Relaxed structures: Fm-3m VN(100) on Cmce CoGe2(110)

4 cells of VN(100) on 1 of CoGe2(110), with [01-1] along [001]; the film is strained by +4.5% and −3.7% in the plane and −0.1% along its normal. The learned potential PET-MAD placed the film on the substrate, for up to three pairs of terminations. DFT then relaxed up to 6 Å on each side of the interface, with the rest of the substrate held and the rest of the film rigid, and the same atoms of each slab alone.

The interface (10 Co, 20 Ge, 24 N and 24 V atoms), relaxed in r2SCAN+rVV10:
78
Lattice="5.5841 0 0 0 6.0557 0 0 0 38.4" pbc="T T F"
Ge 1.453 0.252 7.241
Ge 3.921 0.577 7.828
Co 0.047 2.073 8.232
Ge 4.195 3.941 8.649
Ge 1.422 3.969 8.562
Co 0.003 5.832 9.332
Ge 1.913 1.329 9.516
Ge 4.709 1.804 10.385
Co 2.799 3.313 10.595
Ge 1.395 5.179 11.145
Ge 4.187 5.201 11.16
Co 2.802 1.055 11.753
Ge 0.889 2.597 11.962
Ge 3.678 3.075 12.852
Co 0 4.601 13.057
Ge 1.396 0.451 13.63
Ge 4.188 0.459 13.646
Co 0.001 2.373 14.233
Ge 1.919 3.89 14.429
Ge 4.731 4.378 15.363
Co 2.783 5.889 15.602
Ge 1.377 1.704 16.093
Ge 4.174 1.723 16.068
Co 2.773 3.653 16.706
Ge 0.893 5.161 17.001
Ge 3.638 5.649 17.902
Co 5.513 1.06 17.969
Ge 4.194 2.965 18.416
Ge 1.318 2.936 18.454
Co 5.473 4.831 19.18
N 2.717 4.795 20.848
N 2.74 1.835 20.92
V 3.909 0.232 20.964
V 1.407 0.378 21.019
N 5.516 1.808 20.993
V 4.169 3.188 21.027
V 1.415 3.415 20.998
N 5.519 4.865 20.965
N 4.094 0.217 22.928
V 0.079 4.847 22.939
V 2.56 4.84 22.895
N 1.317 0.392 22.955
V 2.88 1.837 22.964
V 5.344 1.815 22.984
N 1.305 3.233 22.986
N 4.115 3.432 22.989
V 1.497 0.287 25.021
V 3.93 0.279 25.021
N 5.504 1.703 25.012
N 2.716 1.903 25.002
V 1.146 3.32 25.015
V 4.282 3.323 25.003
N 2.708 4.737 24.975
N 5.509 4.936 24.976
N 1.316 0.293 27.006
N 4.108 0.293 27.006
V 2.712 1.807 27.006
V 5.505 1.807 27.006
N 1.316 3.321 27.006
N 4.108 3.321 27.006
V 2.712 4.835 27.006
V 5.505 4.835 27.006
N 2.718 1.807 29.033
N 5.51 1.807 29.033
N 2.718 4.835 29.033
N 5.51 4.835 29.033
V 1.319 0.292 29.135
V 4.111 0.292 29.135
V 1.319 3.32 29.135
V 4.111 3.32 29.135
V 2.715 1.807 30.936
V 5.507 1.807 30.936
V 2.715 4.835 30.936
V 5.507 4.835 30.936
N 1.323 0.294 31.171
N 4.115 0.294 31.171
N 1.323 3.322 31.171
N 4.115 3.322 31.171

The slab of Cmce CoGe2(110) alone (10 Co and 20 Ge atoms), relaxed in r2SCAN+rVV10:
30
Lattice="5.5841 0 0 0 6.0557 0 0 0 25.6" pbc="T T F"
Ge 1.453 0.252 6.943
Ge 3.921 0.577 7.53
Co 0.047 2.073 7.934
Ge 1.422 3.969 8.264
Ge 4.195 3.941 8.35
Co 0.003 5.832 9.034
Ge 1.913 1.329 9.217
Ge 4.709 1.804 10.086
Co 2.799 3.313 10.297
Ge 1.395 5.179 10.847
Ge 4.187 5.201 10.862
Co 2.802 1.055 11.454
Ge 0.889 2.597 11.664
Ge 3.678 3.075 12.554
Co 0 4.601 12.759
Ge 1.396 0.451 13.331
Ge 4.188 0.459 13.348
Co 5.583 2.358 13.938
Ge 1.906 3.88 14.108
Ge 4.729 4.37 15.045
Co 2.787 5.873 15.281
Ge 1.364 1.704 15.845
Ge 4.162 1.716 15.795
Co 2.781 3.612 16.323
Ge 0.942 5.133 16.674
Ge 3.695 5.518 17.524
Co 5.471 1.025 17.675
Ge 1.383 2.831 18.288
Ge 4.065 2.855 18.259
Co 5.51 4.661 18.652

The strained slab of Fm-3m VN(100) alone (24 N and 24 V atoms), relaxed in r2SCAN+rVV10:
48
Lattice="5.5841 0 0 0 6.0557 0 0 0 24" pbc="T T F"
N 2.697 1.941 6.799
N 2.726 4.931 6.796
N 5.494 1.908 6.92
N 5.513 4.96 6.917
V 1.405 0.431 7.092
V 4.031 0.384 7.096
V 4.067 3.38 7.094
V 1.344 3.498 7.098
V 2.866 1.926 8.91
V 2.56 4.934 8.912
N 4.105 0.294 8.983
N 1.321 0.511 8.98
V 5.334 1.912 8.996
N 1.309 3.322 8.984
N 4.113 3.539 8.981
V 0.088 4.952 8.989
N 5.5 1.82 11.014
N 2.715 2.007 10.985
V 1.155 3.427 11.028
V 4.267 3.436 11.024
N 2.708 4.854 10.987
N 5.508 5.041 11.012
V 1.492 0.405 11.054
V 3.932 0.402 11.058
N 1.316 0.397 13.025
N 4.108 0.397 13.025
V 2.712 1.911 13.025
V 5.504 1.911 13.025
N 1.316 3.425 13.025
N 4.108 3.425 13.025
V 2.712 4.939 13.025
V 5.504 4.939 13.025
N 2.718 1.911 15.051
N 5.51 1.911 15.051
N 2.718 4.939 15.051
N 5.51 4.939 15.051
V 1.318 0.396 15.154
V 4.111 0.396 15.154
V 1.318 3.424 15.154
V 4.111 3.424 15.154
V 2.715 1.911 16.955
V 5.507 1.911 16.955
V 2.715 4.939 16.955
V 5.507 4.939 16.955
N 1.323 0.398 17.189
N 4.115 0.398 17.189
N 1.323 3.426 17.189
N 4.115 3.426 17.189

The interface (10 Co, 20 Ge, 24 N and 24 V atoms), relaxed in r2SCAN+rVV10:
78
Lattice="5.5841 0 0 0 6.0557 0 0 0 38.4" pbc="T T F"
Ge 4.411 5.476 7.38
Co 2.793 0.987 7.823
Ge 4.259 2.8 8.096
Ge 1.322 2.795 8.181
Ge 0.875 0.015 8.732
Co 2.749 4.623 8.81
Ge 3.687 0.555 9.883
Co 5.575 2.017 10.113
Ge 1.381 3.929 10.635
Ge 4.169 3.928 10.61
Co 5.58 5.817 11.191
Ge 1.889 1.302 11.418
Ge 4.694 1.794 12.343
Co 2.792 3.315 12.521
Ge 1.396 5.22 13.093
Ge 4.188 5.229 13.11
Co 2.79 1.079 13.684
Ge 0.882 2.579 13.894
Ge 3.685 3.039 14.839
Co 5.582 4.583 14.985
Ge 1.393 0.45 15.542
Ge 4.233 0.447 15.555
Co 5.568 2.384 16.227
Ge 1.893 3.826 16.361
Co 2.845 5.815 17.343
Ge 4.614 4.29 17.456
Ge 4.181 1.63 18.106
Ge 1.398 1.688 18.072
Ge 1.034 5.167 18.55
Co 2.777 3.533 18.936
N 2.795 3.473 20.78
N 5.555 3.498 20.782
N 5.552 0.375 20.874
N 2.772 0.451 20.877
V 1.258 1.882 20.898
V 4.353 1.999 20.853
V 1.34 4.809 20.961
V 4.12 5.136 20.985
N 4.171 2.025 22.847
V 2.62 3.427 22.838
V 0.151 3.455 22.839
V 2.926 0.436 22.864
V 5.404 0.436 22.896
N 1.376 1.84 22.874
N 4.164 4.866 22.878
N 1.39 5.064 22.927
N 5.554 0.332 24.92
N 2.773 0.53 24.92
V 1.192 1.945 24.926
V 4.341 1.955 24.942
N 2.765 3.357 24.881
N 5.561 3.555 24.89
V 1.549 4.974 24.926
V 3.993 4.967 24.891
V 2.764 0.431 26.918
V 5.556 0.431 26.918
N 1.368 1.945 26.918
N 4.16 1.945 26.918
V 2.764 3.459 26.918
V 5.556 3.459 26.918
N 1.368 4.973 26.918
N 4.16 4.973 26.918
N 2.77 0.431 28.944
N 5.562 0.431 28.944
N 2.77 3.459 28.944
N 5.562 3.459 28.944
V 1.371 1.944 29.047
V 4.163 1.944 29.047
V 1.371 4.972 29.047
V 4.163 4.972 29.047
V 2.767 0.431 30.847
V 5.559 0.431 30.847
V 2.767 3.459 30.847
V 5.559 3.459 30.847
N 1.375 1.946 31.082
N 4.167 1.946 31.082
N 1.375 4.974 31.082
N 4.167 4.974 31.082

The slab of Cmce CoGe2(110) alone (10 Co and 20 Ge atoms), relaxed in r2SCAN+rVV10:
30
Lattice="5.5841 0 0 0 6.0557 0 0 0 25.6" pbc="T T F"
Ge 4.411 5.476 7.074
Co 2.793 0.987 7.516
Ge 4.259 2.8 7.789
Ge 1.322 2.795 7.874
Ge 0.875 0.015 8.426
Co 2.749 4.623 8.504
Ge 3.687 0.555 9.576
Co 5.575 2.017 9.807
Ge 1.381 3.929 10.329
Ge 4.169 3.928 10.304
Co 5.58 5.817 10.885
Ge 1.889 1.302 11.111
Ge 4.694 1.794 12.037
Co 2.792 3.315 12.214
Ge 1.396 5.22 12.787
Ge 4.188 5.229 12.803
Co 2.789 1.067 13.389
Ge 0.893 2.581 13.57
Ge 3.68 3.084 14.498
Co 0.006 4.605 14.725
Ge 4.219 0.446 15.264
Ge 1.415 0.453 15.295
Co 0.001 2.368 15.812
Ge 1.893 3.825 16.026
Co 2.856 5.793 17.118
Ge 4.71 4.321 17.154
Ge 4.241 1.581 17.721
Ge 1.345 1.578 17.802
Co 2.785 3.4 18.115
Ge 1.173 4.985 18.52

The interface (10 Co, 20 Ge, 24 N and 24 V atoms), relaxed in r2SCAN+rVV10:
78
Lattice="5.5841 0 0 0 6.0557 0 0 0 38.4" pbc="T T F"
Co 2.732 1.006 7.143
Ge 1.271 2.824 7.488
Ge 4.169 2.848 7.499
Co 2.69 4.626 8.159
Ge 0.996 0.185 8.368
Ge 3.736 0.534 9.124
Co 5.563 2.037 9.479
Ge 1.377 3.914 9.995
Ge 4.151 3.961 9.954
Co 5.576 5.816 10.555
Ge 1.94 1.311 10.776
Ge 4.696 1.792 11.693
Co 2.794 3.334 11.876
Ge 1.396 5.22 12.449
Ge 4.188 5.229 12.465
Co 2.792 1.078 13.038
Ge 0.885 2.605 13.242
Ge 3.671 3.05 14.144
Co 0.012 4.576 14.371
Ge 1.409 0.434 14.943
Ge 4.197 0.462 14.942
Co 0.035 2.325 15.555
Ge 1.905 3.838 15.765
Ge 4.65 4.241 16.533
Co 2.812 5.812 16.791
Ge 1.395 1.662 17.519
Ge 4.229 1.692 17.493
Co 2.819 3.514 17.939
Ge 1.206 5.185 18.418
Ge 4.298 5.466 18.637
N 2.726 0.697 20.922
N 2.775 3.763 20.919
N 5.531 0.757 21.076
V 1.452 2.176 21.134
V 4.011 2.301 21.133
N 5.55 3.714 21.059
V 1.4 5.055 21.093
V 4.144 5.468 21.148
V 2.885 0.681 22.982
N 1.355 2.129 23.05
V 2.599 3.752 22.992
V 5.37 0.716 23.082
N 4.133 2.312 23.051
V 0.128 3.742 23.071
N 4.157 5.147 23.101
N 1.337 5.353 23.068
N 2.75 0.622 25.078
N 5.536 0.815 25.104
V 1.534 2.225 25.14
V 3.959 2.23 25.14
N 5.544 3.642 25.1
N 2.742 3.835 25.08
V 1.192 5.262 25.101
V 4.316 5.251 25.096
V 2.748 0.716 27.108
V 5.54 0.716 27.108
N 1.351 2.23 27.108
N 4.144 2.23 27.108
V 2.748 3.744 27.108
V 5.54 3.744 27.108
N 1.351 5.258 27.108
N 4.144 5.258 27.108
N 2.753 0.715 29.135
N 5.545 0.715 29.135
N 2.753 3.743 29.135
N 5.545 3.743 29.135
V 1.354 2.229 29.238
V 4.146 2.229 29.238
V 1.354 5.257 29.238
V 4.146 5.257 29.238
V 2.75 0.715 31.038
V 5.542 0.715 31.038
V 2.75 3.743 31.038
V 5.542 3.743 31.038
N 1.358 2.231 31.273
N 4.15 2.231 31.273
N 1.358 5.259 31.273
N 4.15 5.259 31.273

The slab of Cmce CoGe2(110) alone (10 Co and 20 Ge atoms), relaxed in r2SCAN+rVV10:
30
Lattice="5.5841 0 0 0 6.0557 0 0 0 25.6" pbc="T T F"
Co 2.732 1.006 6.943
Ge 1.271 2.824 7.289
Ge 4.169 2.848 7.3
Co 2.69 4.626 7.96
Ge 0.996 0.185 8.168
Ge 3.736 0.534 8.925
Co 5.563 2.037 9.279
Ge 1.377 3.914 9.796
Ge 4.151 3.961 9.755
Co 5.576 5.816 10.355
Ge 1.94 1.311 10.576
Ge 4.696 1.792 11.494
Co 2.794 3.334 11.676
Ge 1.396 5.22 12.249
Ge 4.188 5.229 12.265
Co 2.792 1.078 12.838
Ge 0.885 2.605 13.043
Ge 3.684 3.059 13.94
Co 0.007 4.59 14.17
Ge 1.414 0.444 14.745
Ge 4.194 0.46 14.764
Co 0.021 2.338 15.339
Ge 1.911 3.852 15.519
Ge 4.669 4.285 16.382
Co 2.811 5.825 16.638
Ge 4.235 1.639 17.331
Ge 1.414 1.661 17.257
Co 2.833 3.519 17.682
Ge 1.099 5.013 18.049
Ge 4.218 5.318 18.71
